Relaxed structures from a DFT study of the aqueous cleavage of the Si-H bond of Si(OSiH3)3-H (a cluster model of silicon's native oxide) by HF2⁻; 3 further explicit waters

They can include metastable forms and fragments. Learned potentials proposed many of the starting structures.

The reactants' complex (2 F, 17 H, 6 O and 4 Si atoms, charge -1, singlet), relaxed in B3LYP-D4 in a continuum of water:
29
pbc="F F F"
Si 2.36 0.794 -0.325
O 0.753 0.919 0.086
Si -0.36 0.144 0.998
O -0.221 -1.467 0.734
Si 0.309 -2.827 1.532
O -0.098 0.429 2.572
Si 0.809 1.061 3.797
H -1.69 0.6 0.599
F -3.139 1.675 -2.029
F -3.341 -0.598 -2.101
O -0.576 2.426 -2.088
O -0.959 -1.802 -2.094
O 0.479 0.18 -3.462
H 3.181 0.997 0.892
H 2.644 1.848 -1.32
H 2.626 -0.55 -0.886
H 0.243 -3.944 0.567
H -0.567 -3.092 2.696
H 1.703 -2.616 1.988
H 1.616 2.193 3.284
H -0.111 1.528 4.858
H 1.703 0.006 4.328
H -3.243 0.54 -2.064
H -1.53 2.173 -2.039
H -0.195 2.117 -1.248
H -0.684 -1.811 -1.16
H -1.855 -1.387 -2.084
H 0.131 1.002 -3.052
H 0.011 -0.539 -2.978

The products' complex (2 F, 17 H, 6 O and 4 Si atoms, charge -1, singlet), relaxed in B3LYP-D4 in a continuum of water:
29
pbc="F F F"
Si -2.446 1.856 0.585
O -1.629 0.616 -0.15
Si -0.361 -0.338 0.387
O -0.664 -1.704 1.282
Si -0.802 -2.006 2.895
O 1.215 0.134 0.075
Si 2.27 1.064 0.949
H 2.4 -2.546 1.069
F -0.397 -1.224 -1.049
F -0.318 0.614 1.873
O -2.221 0.496 -2.871
O 2.15 -0.486 -2.479
O 0.291 0.9 -4.082
H -1.561 3.014 0.854
H -3.096 1.413 1.84
H -3.496 2.273 -0.375
H -1.026 -3.466 3.036
H 0.432 -1.643 3.634
H -1.958 -1.29 3.488
H 2.536 0.49 2.287
H 3.534 1.072 0.172
H 1.786 2.458 1.084
H 3.018 -0.055 -2.491
H 1.802 -0.324 -1.572
H -2.542 -0.387 -3.107
H -0.578 0.739 -3.653
H -2.006 0.436 -1.912
H 2.728 -2.522 1.755
H 0.941 0.415 -3.527

An intermediate (2 F, 17 H, 6 O and 4 Si atoms, charge -1, singlet), relaxed in B3LYP-D4 in a continuum of water:
29
pbc="F F F"
Si 0.851 -0.471 2.342
O -0.208 -0.223 1.088
Si -0.167 0.978 -0.101
O 1.369 1.599 0.514
Si 1.92 3.055 0.997
O 0.55 0.485 -1.547
Si 2.138 0.603 -2.007
H -0.821 2.3 0.065
F -1.701 0.393 -0.702
F -3.332 -3.135 0.53
O -0.564 -1.886 -2.524
O -1.042 -2.642 0.033
O -3.912 -0.379 0.725
H 0.285 -1.611 3.105
H 0.935 0.702 3.241
H 2.203 -0.852 1.872
H 1.227 3.527 2.227
H 1.733 4.093 -0.052
H 3.371 2.94 1.292
H 2.195 0.025 -3.372
H 3.037 -0.182 -1.129
H 2.6 2.009 -2.076
H -2.339 -2.931 0.302
H -1.38 -1.745 -3.028
H -0.267 -0.984 -2.262
H -0.817 -1.777 0.455
H -0.917 -2.47 -0.939
H -3.826 -1.351 0.711
H -3.12 -0.069 0.24

The products' complex (2 F, 17 H, 6 O and 4 Si atoms, charge -1, singlet), relaxed in B3LYP-D4 in a continuum of water:
29
pbc="F F F"
Si -2.445 1.859 0.575
O -1.622 0.618 -0.151
Si -0.354 -0.331 0.394
O -0.654 -1.697 1.291
Si -0.805 -1.994 2.903
O 1.223 0.143 0.086
Si 2.272 1.082 0.958
H 2.259 -2.42 1.188
F -0.383 -1.221 -1.041
F -0.318 0.625 1.876
O -2.225 0.459 -2.867
O 2.156 -0.468 -2.474
O 0.283 0.912 -4.068
H -1.563 3.019 0.843
H -3.1 1.419 1.829
H -3.491 2.27 -0.392
H -1.031 -3.453 3.048
H 0.424 -1.629 3.649
H -1.965 -1.275 3.485
H 2.539 0.51 2.297
H 3.536 1.095 0.182
H 1.779 2.473 1.089
H 3.023 -0.035 -2.487
H 1.811 -0.311 -1.566
H -2.527 -0.432 -3.096
H -0.586 0.735 -3.644
H -2.007 0.411 -1.908
H 2.833 -2.793 1.517
H 0.937 0.43 -3.516

An intermediate (2 F, 17 H, 6 O and 4 Si atoms, charge -1, singlet), relaxed in B3LYP-D4 in a continuum of water:
29
pbc="F F F"
Si -1.831 2.156 0.815
O -0.86 0.837 0.926
Si -1.031 -0.648 -0.065
O -1.841 0.17 -1.361
Si -1.406 0.635 -2.858
O 0.621 -0.297 -0.724
Si 1.6 0.972 -0.299
H -2.283 -1.046 0.651
F 1.833 -1.987 -1.923
F -0.941 -2.153 -0.869
O 0.211 0.299 3.343
O -0.069 -1.633 1.423
O 2.136 -2.988 0.634
H -1.529 3.013 1.992
H -3.272 1.794 0.867
H -1.592 2.965 -0.405
H -0.393 1.724 -2.857
H -2.615 1.148 -3.556
H -0.854 -0.488 -3.664
H 2.811 0.818 -1.147
H 2.031 0.912 1.117
H 1.014 2.298 -0.591
H 0.15 -1.08 2.211
H 1.116 0.642 3.396
H -0.165 0.7 2.521
H 1.256 -1.274 -1.444
H 0.768 -2.103 1.156
H 2.953 -2.642 1.024
H 2.185 -2.743 -0.314
